Relaxed point defects in TiCd2Te4 (I-4)

Each is one defect in a periodic cell, named by the atoms that it adds and removes. Nearby atoms may have rearranged, and its site needn't be the most stable one. Unless it was free, the lattice is the bulk crystal's, which may come from another functional.

One interstitial Cu atom (Cd16CuTe32Ti8, net moment 0.8 μB), relaxed in r2SCAN+rVV10 with the lattice free:
57
Lattice="-12.471 0.0004 0.0005 0.0004 -12.4616 0.0008 18.7054 18.6909 12.2316" pbc="T T T"
Te -7.866 -7.528 1.589
Te -1.621 -7.502 1.618
Te -4.613 -4.968 1.621
Te 1.628 -4.929 1.595
Te -1.6 -1.411 1.558
Te -7.869 -1.301 1.565
Te 1.668 1.287 1.589
Te -4.654 1.42 1.56
Cd 0.072 3.143 2.943
Cd -6.29 -3.156 2.971
Cd 0.021 -3.162 3.11
Cu -3.122 0.001 3.058
Cd -6.274 3.18 3.128
Te -1.822 -4.745 4.54
Te 4.428 -4.743 4.525
Te 1.842 -1.505 4.49
Te -1.7 1.541 4.542
Te 4.393 1.501 4.497
Te 1.808 4.737 4.521
Te -4.415 4.751 4.544
Te -4.539 -1.533 4.554
Ti 3.125 -3.119 6.114
Cd 0.075 -0.046 6.137
Ti 3.111 3.123 6.115
Ti 9.334 3.111 6.126
Cd 0 6.215 6.126
Cd 6.237 6.25 6.143
Ti -3.099 9.351 6.127
Cd 6.159 0.054 6.152
Te 1.501 1.818 7.721
Te 7.736 1.799 7.721
Te 4.734 4.423 7.71
Te 10.953 4.406 7.709
Te 1.496 8.041 7.698
Te 7.762 8.057 7.721
Te 4.732 10.646 7.723
Te 10.974 10.667 7.713
Cd 3.122 6.243 9.168
Cd 9.347 6.216 9.201
Cd 3.113 12.46 9.18
Cd 9.357 12.463 9.205
Te 7.528 4.61 10.625
Te 13.787 4.608 10.623
Te 11.187 7.833 10.627
Te 4.914 7.877 10.609
Te 7.548 10.841 10.648
Te 13.76 10.842 10.619
Te 4.931 14.077 10.627
Te 11.173 14.087 10.638
Ti 12.474 6.209 12.215
Ti 6.233 6.263 12.211
Cd 9.366 9.329 12.23
Cd 15.643 9.418 12.184
Ti 6.239 12.468 12.231
Ti 12.466 12.454 12.228
Cd 15.537 15.507 12.21
Cd 9.325 15.573 12.2
